Relaxed structures from a DFT study of an adlayer of AlF on Al/Co-terminated CoAl(110)

They can include metastable forms and reference structures, such as a clean host or a free molecule. Learned potentials proposed many of the starting structures, and made any amorphous part.

A slab (Al33Co32F), relaxed in rev-vdW-DF2 with the first 32 atoms held:
66
Lattice="9.8332 0 0 -3.2777 9.2708 0 0 0 22.5" pbc="T T F"
Al 0 0 6
Co 2.458 0 6
Al 4.917 0 6
Co 7.375 0 6
Co -0.819 2.318 6
Al 1.639 2.318 6
Co 4.097 2.318 6
Al 6.555 2.318 6
Al -1.639 4.635 6
Co 0.819 4.635 6
Al 3.278 4.635 6
Co 5.736 4.635 6
Co -2.458 6.953 6
Al 0 6.953 6
Co 2.458 6.953 6
Al 4.917 6.953 6
Co 0.819 1.159 8.007
Al 3.278 1.159 8.007
Co 5.736 1.159 8.007
Al 8.194 1.159 8.007
Al 0 3.477 8.007
Co 2.458 3.477 8.007
Al 4.917 3.477 8.007
Co 7.375 3.477 8.007
Co -0.819 5.794 8.007
Al 1.639 5.794 8.007
Co 4.097 5.794 8.007
Al 6.555 5.794 8.007
Al -1.639 8.112 8.007
Co 0.819 8.112 8.007
Al 3.278 8.112 8.007
Co 5.736 8.112 8.007
Al 0 0 10.024
Co 2.456 0.007 10
Al 4.917 0 10.007
Co -0.812 2.318 10
Al 1.637 2.316 10.028
Co 4.092 2.319 9.999
Al 6.565 2.311 10.015
Al -1.639 4.635 10.007
Co 0.822 4.631 9.999
Al 3.278 4.636 10.024
Co 5.733 4.64 9.999
Al -0.01 6.96 10.015
Co 2.463 6.952 9.999
Al 4.918 6.955 10.028
Co 7.368 6.953 10
Co 4.1 9.264 10
Co 5.741 1.125 11.93
Co 7.408 3.483 11.93
Co -0.853 5.787 11.93
Co 0.815 8.146 11.93
Co 0.819 1.158 11.953
Co 2.474 3.499 11.99
Co 4.081 5.772 11.991
Co 5.737 8.113 11.953
Al 8.191 1.161 12.142
Al 4.976 3.434 12.059
Al 1.579 5.836 12.061
Al -1.635 8.109 12.142
Al 3.276 1.185 12.169
Al 0.025 3.484 12.169
Al 6.53 5.787 12.169
Al 3.279 8.086 12.169
Al 3.278 4.634 13.881
F 3.281 4.631 15.54

A slab (Al33Co32F), relaxed in rev-vdW-DF2 with the first 32 atoms held:
66
Lattice="9.8332 0 0 -3.2777 9.2708 0 0 0 22.5" pbc="T T F"
Al 0 0 6
Co 2.458 0 6
Al 4.917 0 6
Co 7.375 0 6
Co -0.819 2.318 6
Al 1.639 2.318 6
Co 4.097 2.318 6
Al 6.555 2.318 6
Al -1.639 4.635 6
Co 0.819 4.635 6
Al 3.278 4.635 6
Co 5.736 4.635 6
Co -2.458 6.953 6
Al 0 6.953 6
Co 2.458 6.953 6
Al 4.917 6.953 6
Co 0.819 1.159 8.007
Al 3.278 1.159 8.007
Co 5.736 1.159 8.007
Al 8.194 1.159 8.007
Al 0 3.477 8.007
Co 2.458 3.477 8.007
Al 4.917 3.477 8.007
Co 7.375 3.477 8.007
Co -0.819 5.794 8.007
Al 1.639 5.794 8.007
Co 4.097 5.794 8.007
Al 6.555 5.794 8.007
Al -1.639 8.112 8.007
Co 0.819 8.112 8.007
Al 3.278 8.112 8.007
Co 5.736 8.112 8.007
Al 0.001 0.001 10.024
Co 2.456 0.004 9.998
Al 4.917 0 10.008
Co -0.815 2.317 9.999
Al 1.64 2.319 10.029
Co 4.09 2.318 10
Al 6.545 2.325 10.015
Al -1.639 4.636 10.008
Co 0.822 4.629 10
Al 3.277 4.634 10.023
Co 5.733 4.642 10
Al 0.01 6.946 10.015
Co 2.466 6.952 10
Al 4.915 6.951 10.027
Co 7.37 6.955 9.999
Co 4.1 9.267 9.999
Co 5.702 1.153 11.93
Co 7.37 3.51 11.93
Co -0.814 5.76 11.93
Co 0.853 8.119 11.93
Co 0.802 1.135 11.993
Co 2.459 3.477 11.954
Co 4.096 5.793 11.952
Co 5.752 8.135 11.988
Al 8.134 1.202 12.06
Al 4.92 3.474 12.142
Al 1.635 5.797 12.142
Al -1.579 8.07 12.06
Al 3.252 1.151 12.168
Al 0.002 3.45 12.168
Al 6.554 5.82 12.17
Al 3.303 8.119 12.17
Al 6.555 9.269 13.882
F 6.552 9.266 15.54

A slab (Al36Co32F4), relaxed in rev-vdW-DF2 with the first 32 atoms held:
72
Lattice="9.8332 0 0 -3.2777 9.2708 0 0 0 22.5" pbc="T T F"
Al 0 0 6
Co 2.458 0 6
Al 4.917 0 6
Co 7.375 0 6
Co -0.819 2.318 6
Al 1.639 2.318 6
Co 4.097 2.318 6
Al 6.555 2.318 6
Al -1.639 4.635 6
Co 0.819 4.635 6
Al 3.278 4.635 6
Co 5.736 4.635 6
Co -2.458 6.953 6
Al 0 6.953 6
Co 2.458 6.953 6
Al 4.917 6.953 6
Co 0.819 1.159 8.007
Al 3.278 1.159 8.007
Co 5.736 1.159 8.007
Al 8.194 1.159 8.007
Al 0 3.477 8.007
Co 2.458 3.477 8.007
Al 4.917 3.477 8.007
Co 7.375 3.477 8.007
Co -0.819 5.794 8.007
Al 1.639 5.794 8.007
Co 4.097 5.794 8.007
Al 6.555 5.794 8.007
Al -1.639 8.112 8.007
Co 0.819 8.112 8.007
Al 3.278 8.112 8.007
Co 5.736 8.112 8.007
Co 2.461 0.003 10.025
Co 7.378 0.003 10.025
Al 1.645 2.291 10.006
Co 4.084 2.295 9.967
Al 6.562 2.291 10.006
Co 9.001 2.295 9.967
Al -1.645 4.662 10.006
Co 0.832 4.658 9.967
Al 3.271 4.662 10.006
Co 5.749 4.658 9.967
Co 2.455 6.95 10.025
Co 7.372 6.95 10.025
Al -0.013 6.963 10.053
Al 4.904 6.964 10.053
Al -3.265 9.261 10.053
Al 1.651 9.261 10.053
Al 0 3.477 11.816
Al 4.916 3.477 11.816
Co 2.458 3.476 11.982
Co 7.375 3.477 11.982
Co 0.819 8.112 11.986
Co 5.736 8.112 11.986
Co 0.876 1.2 12.069
Al 3.348 1.154 12.145
Co 5.792 1.2 12.068
Al 8.264 1.154 12.145
Co -0.876 5.753 12.069
Al 1.568 5.799 12.145
Co 4.04 5.753 12.069
Al 6.485 5.799 12.145
Al -1.639 8.112 12.185
Al 3.278 8.112 12.185
Al 1.372 2.588 13.922
Al 6.288 2.587 13.922
Al -1.373 4.364 13.921
Al 3.544 4.366 13.921
F -0.002 3.474 14.807
F 4.915 3.475 14.806
F 2.457 3.479 15.161
F 7.374 3.475 15.161

A slab (Al36Co32F4), relaxed in rev-vdW-DF2 with the first 32 atoms held:
72
Lattice="9.8332 0 0 -3.2777 9.2708 0 0 0 22.5" pbc="T T F"
Al 0 0 6
Co 2.458 0 6
Al 4.917 0 6
Co 7.375 0 6
Co -0.819 2.318 6
Al 1.639 2.318 6
Co 4.097 2.318 6
Al 6.555 2.318 6
Al -1.639 4.635 6
Co 0.819 4.635 6
Al 3.278 4.635 6
Co 5.736 4.635 6
Co -2.458 6.953 6
Al 0 6.953 6
Co 2.458 6.953 6
Al 4.917 6.953 6
Co 0.819 1.159 8.007
Al 3.278 1.159 8.007
Co 5.736 1.159 8.007
Al 8.194 1.159 8.007
Al 0 3.477 8.007
Co 2.458 3.477 8.007
Al 4.917 3.477 8.007
Co 7.375 3.477 8.007
Co -0.819 5.794 8.007
Al 1.639 5.794 8.007
Co 4.097 5.794 8.007
Al 6.555 5.794 8.007
Al -1.639 8.112 8.007
Co 0.819 8.112 8.007
Al 3.278 8.112 8.007
Co 5.736 8.112 8.007
Al 0 0 9.997
Al 4.917 0 10.028
Co 7.351 0.017 10.012
Al 1.639 2.318 9.997
Co 4.121 2.301 10.011
Al 6.556 2.317 10.028
Co 8.99 2.334 10.012
Al -1.639 4.635 10.028
Al 3.278 4.635 9.997
Co 5.76 4.619 10.011
Co 0.796 4.652 10.012
Co -2.434 6.936 10.011
Al 0 6.953 10.028
Co 2.435 6.97 10.012
Al 4.917 6.953 9.997
Co -0.796 9.254 10.011
Co 0.82 1.159 11.916
Co 2.459 3.476 11.916
Co 4.097 5.794 11.916
Co 5.736 8.112 11.916
Al 8.256 1.115 12.072
Al 3.216 1.202 12.071
Co 5.736 1.159 12.082
Al 0.062 3.433 12.072
Al 4.855 3.52 12.071
Co 7.375 3.476 12.082
Co -0.819 5.794 12.082
Al 1.701 5.75 12.072
Al 6.494 5.838 12.071
Co 0.82 8.112 12.082
Al 3.34 8.068 12.072
Al -1.7 8.155 12.071
Al 4.917 0 13.968
Al 6.556 2.317 13.968
Al -1.638 4.635 13.968
Al 0 6.953 13.968
F 5.737 1.159 15.223
F 7.376 3.476 15.222
F -0.818 5.794 15.223
F 0.82 8.112 15.223

A slab (Al36Co32F4), relaxed in rev-vdW-DF2 with the first 32 atoms held:
72
Lattice="9.8332 0 0 -3.2777 9.2708 0 0 0 22.5" pbc="T T F"
Al 0 0 6
Co 2.458 0 6
Al 4.917 0 6
Co 7.375 0 6
Co -0.819 2.318 6
Al 1.639 2.318 6
Co 4.097 2.318 6
Al 6.555 2.318 6
Al -1.639 4.635 6
Co 0.819 4.635 6
Al 3.278 4.635 6
Co 5.736 4.635 6
Co -2.458 6.953 6
Al 0 6.953 6
Co 2.458 6.953 6
Al 4.917 6.953 6
Co 0.819 1.159 8.007
Al 3.278 1.159 8.007
Co 5.736 1.159 8.007
Al 8.194 1.159 8.007
Al 0 3.477 8.007
Co 2.458 3.477 8.007
Al 4.917 3.477 8.007
Co 7.375 3.477 8.007
Co -0.819 5.794 8.007
Al 1.639 5.794 8.007
Co 4.097 5.794 8.007
Al 6.555 5.794 8.007
Al -1.639 8.112 8.007
Co 0.819 8.112 8.007
Al 3.278 8.112 8.007
Co 5.736 8.112 8.007
Al 4.911 0.01 10.042
Al 9.812 0.003 10.026
Co -0.819 2.317 10.012
Al 1.652 2.321 10.019
Co 4.101 2.314 10.012
Al 6.547 2.323 10.045
Co 0.811 4.635 10.009
Al 3.282 4.621 10.019
Co 5.732 4.622 9.967
Al 8.2 4.61 9.998
Co -2.452 6.968 9.961
Al 0.019 6.954 10.013
Co 2.457 6.961 10.011
Al 4.901 6.974 10.008
Co -0.818 9.269 10.009
Co 4.096 9.27 10.025
Al 6.54 5.818 11.85
Co 0.803 1.143 11.969
Co 5.7 1.181 11.984
Co 2.492 3.447 11.962
Co 7.407 3.542 12.043
Co -0.825 5.775 11.982
Co 4.134 5.818 11.963
Al -1.652 8.099 11.984
Co 0.802 8.071 12.043
Al 8.134 1.219 12.088
Al 0.044 3.436 12.131
Al 1.727 5.739 12.058
Al 3.232 8.129 12.128
Co 5.709 8.117 12.126
Al 3.248 1.129 12.19
Al 4.946 3.522 12.196
Al 0.107 0.117 13.894
Al 7.904 4.866 13.938
Al 0.034 6.893 13.853
Al 5.01 6.621 14.007
F 6.484 5.667 14.781
F -0.737 5.804 15.126
F 4.196 7.014 15.411
F 0.339 0.037 15.541

A slab (Al36Co32F4), relaxed in rev-vdW-DF2 with the first 32 atoms held:
72
Lattice="9.8332 0 0 -3.2777 9.2708 0 0 0 22.5" pbc="T T F"
Al 0 0 6
Co 2.458 0 6
Al 4.917 0 6
Co 7.375 0 6
Co -0.819 2.318 6
Al 1.639 2.318 6
Co 4.097 2.318 6
Al 6.555 2.318 6
Al -1.639 4.635 6
Co 0.819 4.635 6
Al 3.278 4.635 6
Co 5.736 4.635 6
Co -2.458 6.953 6
Al 0 6.953 6
Co 2.458 6.953 6
Al 4.917 6.953 6
Co 0.819 1.159 8.007
Al 3.278 1.159 8.007
Co 5.736 1.159 8.007
Al 8.194 1.159 8.007
Al 0 3.477 8.007
Co 2.458 3.477 8.007
Al 4.917 3.477 8.007
Co 7.375 3.477 8.007
Co -0.819 5.794 8.007
Al 1.639 5.794 8.007
Co 4.097 5.794 8.007
Al 6.555 5.794 8.007
Al -1.639 8.112 8.007
Co 0.819 8.112 8.007
Al 3.278 8.112 8.007
Co 5.736 8.112 8.007
Co 2.463 0.007 9.996
Al 4.933 0 10.018
Co 7.371 0.003 10.017
Co -0.819 2.318 9.997
Al 1.633 2.333 10.018
Co 4.097 2.318 10.01
Al 6.561 2.302 10.018
Co 0.823 4.633 10.017
Al 3.261 4.636 10.018
Co 5.731 4.628 9.996
Al 8.186 4.649 10.013
Al 4.933 6.95 10.013
Co -2.458 6.953 10.009
Al -0.016 6.956 10.013
Co 2.458 6.953 9.997
Al -3.269 9.257 10.013
Co 0.841 1.181 11.958
Al 3.281 1.164 11.999
Al 4.913 3.472 11.999
Co 7.353 3.454 11.958
Co -0.863 5.825 11.954
Co 4.084 5.767 11.958
Co 0.833 8.139 11.958
Co 5.779 8.081 11.954
Co 5.768 1.137 12.127
Al 8.277 1.121 12.074
Al -0.083 3.514 12.074
Co 2.427 3.499 12.128
Al 1.576 5.859 12.075
Al 3.341 8.047 12.075
Al 6.526 5.753 12.196
Al -1.61 8.153 12.196
Al 1.509 2.169 13.911
Al 6.684 2.467 13.911
Al 3.375 4.807 13.911
Al 1.541 9.099 13.91
F 1.481 2.08 15.56
F 6.713 2.557 15.559
F 3.451 4.864 15.56
F 1.463 9.046 15.559

A slab (Al38Co32F6), relaxed in rev-vdW-DF2 with the first 32 atoms held:
76
Lattice="9.8332 0 0 -3.2777 9.2708 0 0 0 22.5" pbc="T T F"
Al 0 0 6
Co 2.458 0 6
Al 4.917 0 6
Co 7.375 0 6
Co -0.819 2.318 6
Al 1.639 2.318 6
Co 4.097 2.318 6
Al 6.555 2.318 6
Al -1.639 4.635 6
Co 0.819 4.635 6
Al 3.278 4.635 6
Co 5.736 4.635 6
Co -2.458 6.953 6
Al 0 6.953 6
Co 2.458 6.953 6
Al 4.917 6.953 6
Co 0.819 1.159 8.007
Al 3.278 1.159 8.007
Co 5.736 1.159 8.007
Al 8.194 1.159 8.007
Al 0 3.477 8.007
Co 2.458 3.477 8.007
Al 4.917 3.477 8.007
Co 7.375 3.477 8.007
Co -0.819 5.794 8.007
Al 1.639 5.794 8.007
Co 4.097 5.794 8.007
Al 6.555 5.794 8.007
Al -1.639 8.112 8.007
Co 0.819 8.112 8.007
Al 3.278 8.112 8.007
Co 5.736 8.112 8.007
Co 2.442 0.01 10.026
Al 4.918 0.005 10.034
Al 9.813 -0.001 10.042
Co -0.807 2.309 10.031
Al 1.653 2.319 10.023
Co 4.087 2.33 10.029
Al 6.554 2.314 10.036
Co 0.813 4.615 9.975
Al 3.291 4.626 10.011
Co 5.717 4.623 9.985
Al 8.191 4.618 9.991
Co -2.459 6.98 9.983
Al 0.002 6.97 9.99
Co 2.477 6.968 9.989
Al 4.902 6.968 10.026
Co 4.109 9.258 10.051
Al 1.645 5.778 11.848
Al 6.543 5.798 11.839
Co 5.738 1.159 11.975
Al -0.006 3.506 12.046
Co 7.401 3.544 12.049
Co -0.825 5.799 11.972
Al -1.623 8.099 12.033
Co 0.789 8.052 12.039
Al 3.343 1.105 12.078
Co 0.826 1.169 12.059
Al 8.134 1.236 12.092
Co 2.473 3.487 12.088
Al 4.972 3.462 12.138
Co 4.092 5.781 12.084
Al 3.195 8.115 12.148
Co 5.692 8.098 12.212
Al 7.944 4.881 13.911
Al 0.237 6.734 13.9
Al 0.013 0.067 13.954
Al 1.709 2.301 13.961
Al 5.172 6.604 14.035
Al 2.967 4.868 14.084
F 1.625 5.918 14.807
F 6.549 5.679 14.853
F -0.829 5.82 15.146
F 0.867 1.178 15.232
F 2.454 3.422 15.228
F 4.083 5.769 15.286

A slab (Al38Co32F6), relaxed in rev-vdW-DF2 with the first 32 atoms held:
76
Lattice="9.8332 0 0 -3.2777 9.2708 0 0 0 22.5" pbc="T T F"
Al 0 0 6
Co 2.458 0 6
Al 4.917 0 6
Co 7.375 0 6
Co -0.819 2.318 6
Al 1.639 2.318 6
Co 4.097 2.318 6
Al 6.555 2.318 6
Al -1.639 4.635 6
Co 0.819 4.635 6
Al 3.278 4.635 6
Co 5.736 4.635 6
Co -2.458 6.953 6
Al 0 6.953 6
Co 2.458 6.953 6
Al 4.917 6.953 6
Co 0.819 1.159 8.007
Al 3.278 1.159 8.007
Co 5.736 1.159 8.007
Al 8.194 1.159 8.007
Al 0 3.477 8.007
Co 2.458 3.477 8.007
Al 4.917 3.477 8.007
Co 7.375 3.477 8.007
Co -0.819 5.794 8.007
Al 1.639 5.794 8.007
Co 4.097 5.794 8.007
Al 6.555 5.794 8.007
Al -1.639 8.112 8.007
Co 0.819 8.112 8.007
Al 3.278 8.112 8.007
Co 5.736 8.112 8.007
Co 7.382 0.002 10.02
Al 1.638 2.303 9.999
Co 4.083 2.301 9.973
Al 6.561 2.316 9.98
Co 9.006 2.291 9.982
Co 0.827 4.654 9.981
Al 3.265 4.655 9.999
Co 5.745 4.655 9.984
Al 8.178 4.654 10.013
Co -2.458 6.953 10.033
Co 2.451 6.957 10.043
Al 4.916 6.95 10.042
Al -3.257 9.267 10.031
Al 1.651 9.261 10.031
Al -0.003 6.949 10.062
Co -0.813 9.269 10.052
Al -0.017 3.479 11.829
Al 4.912 3.476 11.843
Al 3.283 1.194 12.048
Co 5.757 1.209 12.023
Al 8.184 1.172 12.044
Co 2.436 3.482 12
Co 7.345 3.453 12.033
Co 4.04 5.723 12.05
Co 5.797 8.155 12.012
Co -0.882 5.712 12.074
Al 1.57 5.81 12.146
Al -1.566 8.048 12.099
Al 3.377 8.064 12.08
Co 0.882 8.161 12.084
Co 0.839 1.186 12.165
Al 6.488 5.815 12.151
Al 5.024 0.026 13.878
Al -1.393 4.365 13.945
Al 3.531 4.417 13.922
Al 6.504 9.151 13.936
Al 1.382 2.656 13.953
Al 6.267 2.566 14.052
F 0.004 3.51 14.833
F 4.919 3.59 14.803
F 5.776 1.112 15.184
F 2.472 3.496 15.188
F 7.384 3.48 15.21
F 6.457 9.185 15.611

A slab (Al38Co32F6), relaxed in rev-vdW-DF2 with the first 32 atoms held:
76
Lattice="9.8332 0 0 -3.2777 9.2708 0 0 0 22.5" pbc="T T F"
Al 0 0 6
Co 2.458 0 6
Al 4.917 0 6
Co 7.375 0 6
Co -0.819 2.318 6
Al 1.639 2.318 6
Co 4.097 2.318 6
Al 6.555 2.318 6
Al -1.639 4.635 6
Co 0.819 4.635 6
Al 3.278 4.635 6
Co 5.736 4.635 6
Co -2.458 6.953 6
Al 0 6.953 6
Co 2.458 6.953 6
Al 4.917 6.953 6
Co 0.819 1.159 8.007
Al 3.278 1.159 8.007
Co 5.736 1.159 8.007
Al 8.194 1.159 8.007
Al 0 3.477 8.007
Co 2.458 3.477 8.007
Al 4.917 3.477 8.007
Co 7.375 3.477 8.007
Co -0.819 5.794 8.007
Al 1.639 5.794 8.007
Co 4.097 5.794 8.007
Al 6.555 5.794 8.007
Al -1.639 8.112 8.007
Co 0.819 8.112 8.007
Al 3.278 8.112 8.007
Co 5.736 8.112 8.007
Al 4.923 0.003 10.028
Co 7.379 0.007 10.038
Al 1.638 2.303 9.999
Co 4.091 2.303 9.982
Al 6.563 2.293 10.005
Co 8.995 2.291 9.98
Al -1.638 4.65 9.999
Co 0.838 4.662 9.98
Al 3.27 4.66 10.005
Co 5.742 4.65 9.981
Co 2.454 6.946 10.038
Co -2.461 6.958 10.03
Al 4.91 6.95 10.028
Co -0.817 9.266 10.03
Al -0.019 6.955 10.051
Al -3.259 9.269 10.051
Al 0 3.477 11.823
Al 4.916 3.476 11.831
Al 3.262 1.188 12.041
Co 7.372 3.445 12.003
Co 2.461 3.509 12.002
Al 6.571 5.765 12.04
Al 3.278 8.112 12.016
Co 5.729 8.069 12.012
Co 0.826 8.155 12.011
Co 0.859 1.216 12.068
Co -0.859 5.736 12.068
Al 8.267 1.123 12.153
Co 5.759 1.191 12.164
Al 1.566 5.83 12.152
Co 4.074 5.762 12.164
Al -1.639 8.112 12.208
Al 1.358 2.566 13.934
Al -1.357 4.387 13.934
Al 5.008 7.07 13.928
Al 1.547 9.152 13.928
Al 6.313 2.641 13.963
Al 3.52 4.313 13.963
F 0 3.475 14.811
F 4.917 3.476 14.834
F 2.451 3.44 15.189
F 7.384 3.512 15.189
F 5.04 7.003 15.597
F 1.51 9.22 15.597

A slab (Al38Co32F6), relaxed in rev-vdW-DF2 with the first 32 atoms held:
76
Lattice="9.8332 0 0 -3.2777 9.2708 0 0 0 22.5" pbc="T T F"
Al 0 0 6
Co 2.458 0 6
Al 4.917 0 6
Co 7.375 0 6
Co -0.819 2.318 6
Al 1.639 2.318 6
Co 4.097 2.318 6
Al 6.555 2.318 6
Al -1.639 4.635 6
Co 0.819 4.635 6
Al 3.278 4.635 6
Co 5.736 4.635 6
Co -2.458 6.953 6
Al 0 6.953 6
Co 2.458 6.953 6
Al 4.917 6.953 6
Co 0.819 1.159 8.007
Al 3.278 1.159 8.007
Co 5.736 1.159 8.007
Al 8.194 1.159 8.007
Al 0 3.477 8.007
Co 2.458 3.477 8.007
Al 4.917 3.477 8.007
Co 7.375 3.477 8.007
Co -0.819 5.794 8.007
Al 1.639 5.794 8.007
Co 4.097 5.794 8.007
Al 6.555 5.794 8.007
Al -1.639 8.112 8.007
Co 0.819 8.112 8.007
Al 3.278 8.112 8.007
Co 5.736 8.112 8.007
Co 2.461 0.002 10.037
Co 7.377 0.002 10.037
Al 1.637 2.303 9.999
Co 4.085 2.294 9.982
Al 6.553 2.303 9.999
Co 9.002 2.294 9.982
Co 0.831 4.654 9.979
Al 3.265 4.659 10.001
Co 5.747 4.654 9.979
Al 8.182 4.659 10.001
Al -0.004 6.949 10.048
Al 4.913 6.949 10.048
Co 2.456 6.956 10.033
Co 7.373 6.956 10.033
Al -3.257 9.269 10.033
Al 1.659 9.269 10.033
Al -0.01 3.482 11.826
Al 4.907 3.482 11.826
Al 3.272 1.18 12.045
Al 8.189 1.18 12.045
Co 2.438 3.48 12.002
Co 7.355 3.48 12.002
Co 0.876 8.158 12.012
Co 5.793 8.158 12.012
Co -0.877 5.72 12.062
Co 4.039 5.72 12.062
Al -1.556 8.056 12.104
Al 3.361 8.056 12.104
Co 0.834 1.187 12.166
Co 5.751 1.187 12.166
Al 1.572 5.823 12.151
Al 6.488 5.823 12.151
Al -1.37 4.394 13.937
Al 3.547 4.394 13.937
Al 1.573 9.152 13.94
Al 6.49 9.152 13.94
Al 1.384 2.653 13.959
Al 6.301 2.653 13.959
F 0.009 3.521 14.825
F 4.926 3.522 14.825
F 2.474 3.497 15.189
F 7.39 3.496 15.189
F 1.504 9.226 15.608
F 6.423 9.226 15.608

A slab (Al40Co32F8), relaxed in rev-vdW-DF2 with the first 32 atoms held:
80
Lattice="9.8332 0 0 -3.2777 9.2708 0 0 0 22.5" pbc="T T F"
Al 0 0 6
Co 2.458 0 6
Al 4.917 0 6
Co 7.375 0 6
Co -0.819 2.318 6
Al 1.639 2.318 6
Co 4.097 2.318 6
Al 6.555 2.318 6
Al -1.639 4.635 6
Co 0.819 4.635 6
Al 3.278 4.635 6
Co 5.736 4.635 6
Co -2.458 6.953 6
Al 0 6.953 6
Co 2.458 6.953 6
Al 4.917 6.953 6
Co 0.819 1.159 8.007
Al 3.278 1.159 8.007
Co 5.736 1.159 8.007
Al 8.194 1.159 8.007
Al 0 3.477 8.007
Co 2.458 3.477 8.007
Al 4.917 3.477 8.007
Co 7.375 3.477 8.007
Co -0.819 5.794 8.007
Al 1.639 5.794 8.007
Co 4.097 5.794 8.007
Al 6.555 5.794 8.007
Al -1.639 8.112 8.007
Co 0.819 8.112 8.007
Al 3.278 8.112 8.007
Co 5.736 8.112 8.007
Co -0.808 2.332 10.007
Al 1.638 2.324 10.02
Co 4.109 2.334 10.022
Al 6.554 2.322 10.033
Co 0.809 4.616 10.014
Al 3.276 4.627 10.017
Co 5.726 4.623 10.004
Al 8.195 4.628 10.021
Co -2.449 6.976 10.011
Al -0.004 6.958 10.011
Co 2.473 6.967 9.999
Al 4.918 6.965 10.019
Co -0.838 9.256 9.996
Al 1.643 9.269 10.019
Co 4.085 9.255 10.026
Al 6.549 9.265 10.026
Al 3.262 1.132 11.871
Al 8.186 1.181 11.893
Al 1.635 5.81 11.878
Al 6.56 5.8 11.873
Co 0.81 1.161 12.068
Co 5.727 1.151 12.146
Al 0 3.48 12.086
Al 4.922 3.49 12.07
Co -0.82 5.803 12.079
Co 4.102 5.793 12.052
Al -1.628 8.12 12.096
Co 0.812 8.108 12.079
Al 3.26 8.09 12.086
Co 2.462 3.469 12.185
Co 7.38 3.489 12.154
Co 5.731 8.122 12.202
Al 4.593 0.186 14.032
Al 9.528 0.294 14.037
Al 1.914 2.043 14.011
Al 3.05 4.885 13.995
Al 7.922 4.891 14.04
Al 5.177 6.69 14.015
Al 6.781 2.155 14.073
Al 0.308 6.719 14.088
F 1.642 5.68 14.844
F 8.119 1.103 14.93
F 3.344 1.263 14.903
F 6.557 5.822 14.882
F 0.843 8.104 15.234
F 0.818 1.177 15.257
F -0.814 5.784 15.255
F 4.096 5.799 15.252

A slab (Al40Co32F8), relaxed in rev-vdW-DF2 with the first 32 atoms held:
80
Lattice="9.8332 0 0 -3.2777 9.2708 0 0 0 22.5" pbc="T T F"
Al 0 0 6
Co 2.458 0 6
Al 4.917 0 6
Co 7.375 0 6
Co -0.819 2.318 6
Al 1.639 2.318 6
Co 4.097 2.318 6
Al 6.555 2.318 6
Al -1.639 4.635 6
Co 0.819 4.635 6
Al 3.278 4.635 6
Co 5.736 4.635 6
Co -2.458 6.953 6
Al 0 6.953 6
Co 2.458 6.953 6
Al 4.917 6.953 6
Co 0.819 1.159 8.007
Al 3.278 1.159 8.007
Co 5.736 1.159 8.007
Al 8.194 1.159 8.007
Al 0 3.477 8.007
Co 2.458 3.477 8.007
Al 4.917 3.477 8.007
Co 7.375 3.477 8.007
Co -0.819 5.794 8.007
Al 1.639 5.794 8.007
Co 4.097 5.794 8.007
Al 6.555 5.794 8.007
Al -1.639 8.112 8.007
Co 0.819 8.112 8.007
Al 3.278 8.112 8.007
Co 5.736 8.112 8.007
Co -0.814 2.336 10.011
Al 1.638 2.322 10.025
Co 4.104 2.337 10.016
Al 6.55 2.327 10.036
Co 0.81 4.618 10.015
Al 3.278 4.624 10.023
Co 5.721 4.62 10.005
Al 8.193 4.628 10.028
Co -2.437 6.968 10.003
Al 0 6.964 10.017
Co 2.476 6.966 9.998
Al 4.924 6.965 10.017
Co -0.833 9.255 9.998
Al 1.64 9.266 10.02
Co 4.087 9.253 10.009
Al 6.556 9.257 10.022
Al 3.277 1.138 11.886
Al 8.19 1.159 11.877
Al 1.64 5.814 11.879
Al 6.561 5.795 11.869
Co 0.807 1.152 12.048
Co 4.107 5.798 12.047
Co 5.727 1.142 12.081
Al -0.001 3.478 12.085
Al 4.936 3.462 12.117
Co -0.809 5.813 12.078
Al -1.638 8.13 12.125
Co 0.817 8.11 12.101
Al 3.264 8.106 12.094
Co 2.463 3.475 12.194
Co 7.373 3.493 12.198
Co 5.744 8.096 12.157
Al 1.827 2.033 13.991
Al 3.066 4.908 13.985
Al 7.953 4.916 14.017
Al 5.197 6.726 14.017
Al 4.601 0.228 14.105
Al 9.31 0.397 14.087
Al 7.009 1.874 14.074
Al 0.318 6.724 14.095
F 1.663 5.692 14.849
F 3.24 1.249 14.865
F 6.577 5.815 14.871
F 4.119 5.801 15.242
F 0.792 8.102 15.235
F 5.786 1.041 15.265
F 0.691 1.356 15.257
F -0.793 5.757 15.258
